Relaxed surfaces of Ag2MgSiO4 (I-4)

Miller indices refer to the conventional cell with roughly a = 5.0 Å, c = 8.3 Å. A slab's termination, or an adsorbate's site, needn't be the most stable one. Unless it was free, the lattice is the bulk crystal's, which may come from another functional.

A (100) slab with H added as an adsorbate (6 Ag, 1 H, 3 Mg, 12 O and 3 Si atoms, net moment 0.5 μB), relaxed in r2SCAN with the first 14 atoms held:
25
Lattice="4.9608 0 0 0 8.4199 0 0 0 21.5836" pbc="T T F"
O 1.098 1.301 6.226
O 4.484 3.574 6.204
Si 0.076 2.252 7.003
Ag 2.521 3.833 7.063
Ag 0.34 5.576 7.081
Mg 2.328 0.27 7.173
O 3.873 1.265 7.671
O 0.843 2.967 8.308
O 1.767 7.247 8.351
O 3.622 5.408 8.829
Ag 0 0.135 9.542
Ag 2.48 2.046 9.542
Mg 0 4.196 9.542
Si 2.48 6.32 9.542
O 1.368 5.373 10.262
O 3.149 7.336 10.651
O 4.173 3.119 10.984
O 1.07 1.194 11.346
Ag 4.883 6.169 11.947
Mg 2.554 0.164 11.973
Si 4.876 2.116 12.068
Ag 2.546 4.535 12.183
O 3.845 1.193 12.857
O 0.726 3.168 13.108
H 0.964 2.794 13.96

A (100) slab (6 Ag, 3 Mg, 12 O and 3 Si atoms), relaxed in r2SCAN with the first 14 atoms held:
24
Lattice="4.9608 0 0 0 8.4199 0 0 0 21.5836" pbc="T T F"
O 1.098 1.301 6.226
O 4.484 3.574 6.204
Si 0.076 2.252 7.003
Ag 2.521 3.833 7.063
Ag 0.34 5.576 7.081
Mg 2.328 0.27 7.173
O 3.873 1.265 7.671
O 0.843 2.967 8.308
O 1.767 7.247 8.351
O 3.622 5.408 8.829
Ag 0 0.135 9.542
Ag 2.48 2.046 9.542
Mg 0 4.196 9.542
Si 2.48 6.32 9.542
O 1.339 5.408 10.254
O 3.193 7.246 10.735
O 4.115 2.966 10.773
O 1.085 1.264 11.414
Mg 2.629 0.268 11.911
Ag 2.437 3.83 12.025
Ag 4.615 5.575 11.998
Si 4.882 2.251 12.078
O 3.856 1.304 12.856
O 0.471 3.575 12.878

A (101) slab (6 Ag, 3 Mg, 12 O and 3 Si atoms), relaxed in r2SCAN with the first 8 atoms held:
24
Lattice="4.9608 0 0 -2.4804 4.8863 0 0 0 26.2036" pbc="T T F"
Mg 0 1.109 11.524
O 3.592 2.484 11.474
O 1.74 4.301 12.115
Si 2.48 2.923 12.592
O 1.369 1.732 12.75
Ag 0 4.736 13.661
O 3.221 3.173 14.03
Ag 0 1.663 14.729
O 1.082 0.144 7.188
Mg -0.097 3.734 7.449
O -0.679 2.001 7.911
Si 0.037 0.594 8.307
O 1.374 4.307 8.525
Ag 2.473 2.312 9.234
O 0.772 0.808 9.783
Ag -0.023 4.175 10.438
O 3.592 0.038 15.792
Mg 2.483 3.531 15.759
O 1.8 1.879 16.591
Si 2.512 0.436 16.969
O -1.103 4.14 17.026
Ag -0.13 2.118 17.831
O 3.28 0.586 18.408
Ag 2.168 3.727 18.633

A (100) slab (10 Ag, 5 Mg, 20 O and 5 Si atoms), relaxed in r2SCAN:
40
Lattice="4.9608 0 0 0 8.4199 0 0 0 26.5444" pbc="T T F"
O 1.1 1.347 7.54
O 4.514 3.607 7.547
Si 0.078 2.273 8.348
Ag 0.368 5.541 8.334
Mg 2.324 0.262 8.418
Ag 2.502 3.8 8.352
O 3.841 1.282 8.941
O 1.726 7.109 9.416
O 0.815 2.93 9.696
O 3.558 5.303 10.13
Ag 0.015 0.065 10.672
Si 2.452 6.331 10.704
Ag 2.566 2.092 10.897
Mg 4.945 4.209 10.904
O 1.296 5.512 11.548
O 3.138 7.409 11.726
O 4.176 3.033 12.237
O 1.076 1.08 12.513
Si 0 2.042 13.272
Ag 2.48 4.335 13.272
Ag 0 6.368 13.272
Mg 2.48 8.392 13.272
O 3.885 1.08 14.031
O 0.785 3.033 14.307
O 1.822 7.409 14.818
O 3.665 5.512 14.996
Ag 2.394 2.092 15.647
Mg 0.016 4.209 15.64
Si 2.509 6.331 15.84
Ag 4.946 0.065 15.873
O 1.403 5.303 16.415
O 4.146 2.93 16.848
O 3.235 7.109 17.128
O 1.12 1.282 17.604
Mg 2.637 0.262 18.127
Si 4.883 2.273 18.196
Ag 2.459 3.8 18.193
Ag 4.593 5.541 18.21
O 3.861 1.347 19.004
O 0.447 3.607 18.998

A (101) slab (12 Ag, 6 Mg, 24 O and 6 Si atoms), relaxed in r2SCAN with the first 18 atoms held:
48
Lattice="4.9608 0 0 0 9.7727 0 0 0 27.2225" pbc="T T F"
Ag 0 4.182 11.474
Ag 2.48 9.068 11.474
Mg 0 1.109 12.543
O 3.592 2.484 12.493
Mg 2.48 5.995 12.543
O 1.111 7.37 12.493
O 1.74 4.301 13.134
O 4.22 9.188 13.134
Si 2.48 2.923 13.611
Si 0 7.809 13.611
O 1.369 1.732 13.769
O 3.849 6.618 13.769
Ag 0 4.736 14.68
Ag 2.48 9.623 14.68
O 3.221 3.173 15.049
O 0.741 8.059 15.049
Ag 0 1.663 15.748
Ag 2.48 6.55 15.748
Ag 2.278 1.815 7.893
O 0.955 0.071 8.061
O 3.458 5.111 8.101
Mg 4.78 3.883 8.491
Mg 2.202 8.477 8.482
O 4.315 2.046 8.645
O 1.575 6.792 8.943
Si 4.874 0.599 9.208
Si 2.439 5.463 9.291
O 3.684 9.267 9.349
O 1.399 4.185 9.46
Ag 4.849 7.313 10.481
Ag 2.359 2.419 10.634
O 0.623 0.806 10.666
O 3.204 5.655 10.739
O 1.176 4.852 16.613
Mg 2.526 3.476 16.81
O 3.689 9.738 16.86
Mg 0.079 8.333 16.957
O 1.733 1.723 17.166
O 4.426 6.608 17.628
Si 2.505 0.457 17.906
O 3.996 3.984 17.928
Si 0.169 5.147 17.909
O 1.511 8.963 18.092
Ag 2.367 6.918 18.699
Ag 0.022 1.884 18.751
O 1.12 5.089 19.236
O 3.02 1.118 19.315
Ag 2.232 3.229 19.636

A (112) slab (8 Ag, 4 Mg, 16 O and 4 Si atoms), relaxed in r2SCAN with the first 12 atoms held:
32
Lattice="5.4799 0 0 0 7.0157 0 0 0 24.9029" pbc="T T F"
Mg 3.234 0 10.702
Si 0.494 1.754 10.702
Ag 3.234 3.508 10.702
Ag 0.494 5.262 10.702
O 0.383 2.016 12.313
O 3.17 6.571 12.59
O 2.835 3.952 12.993
O 5.294 5 12.996
Ag 0.989 0 13.397
Ag 3.729 1.754 13.397
Mg 0.989 3.508 13.397
Si 3.729 5.262 13.397
O 2.302 6.665 7.301
O 2.019 3.935 7.582
Ag 2.423 1.762 7.675
O 4.415 5.066 7.665
Si 2.852 5.3 8.013
Mg 0.204 3.781 8.125
Ag 0.218 6.93 8.113
O 2.647 5.488 9.646
O 5.42 3.047 9.86
O 5.069 0.455 10.274
O 2.057 1.493 10.328
O 3.623 5.552 14.997
O 0.977 2.992 15.221
Mg 4.288 0.083 15.842
O 0.702 0.383 15.791
Ag 1.356 5.149 15.791
O 3.086 1.541 16.019
Si 1.471 1.814 16.249
Ag 4.495 2.53 17.477
O 1.12 2.233 17.755

A (123) slab (12 Ag, 6 Mg, 24 O and 6 Si atoms), relaxed in r2SCAN with the first 21 atoms held:
48
Lattice="5.4799 0 0 -2.2455 10.8631 0 0 0 25.7047" pbc="T T F"
O -0.65 10.516 10.681
O -0.081 7.456 10.76
Ag 4.223 5.404 10.872
Ag 1.483 3.705 11.307
O 2.042 6.034 11.543
Mg 4.223 2.006 11.742
Si 1.483 0.307 12.177
O 2.378 1.675 12.243
O -0.65 3.72 12.421
O -0.081 0.66 12.5
Ag 1.978 9.471 12.612
Ag -0.762 7.772 13.047
O -0.204 10.101 13.283
Mg 1.978 6.072 13.482
Si -0.762 4.373 13.917
O 0.132 5.742 13.984
O 3.153 4.727 14.241
O 2.584 7.786 14.162
Ag 1.978 2.674 14.353
Ag 4.718 0.975 14.788
O -0.204 3.305 15.024
O 4.294 3.695 7.603
O 3.842 1.016 8.086
Ag 3.083 5.384 8.179
Si 3.592 2.54 8.576
Mg 0.416 3.993 8.713
O 2.003 2.866 8.836
Ag 0.646 0.901 9.015
O 1.125 5.855 9.031
Ag 1.611 10.108 9.223
O 4.538 2.775 9.927
O 2.336 8.15 9.915
Si 1.371 6.866 10.304
Mg -1.38 8.768 10.362
Mg -0.286 10.155 15.315
Si 2.425 8.395 15.693
O 3.351 9.752 15.773
O 2.55 1.053 15.851
O 0.864 8.747 15.89
Ag -0.398 6.873 16.063
O 2.948 7.29 16.755
Mg -0.507 3.08 16.912
Ag 2.779 5.238 16.904
O 3.113 3.215 17.287
Si 2.359 1.74 17.379
Ag 4.831 0.011 17.606
O 0.78 1.957 17.634
O 3.088 0.805 18.448
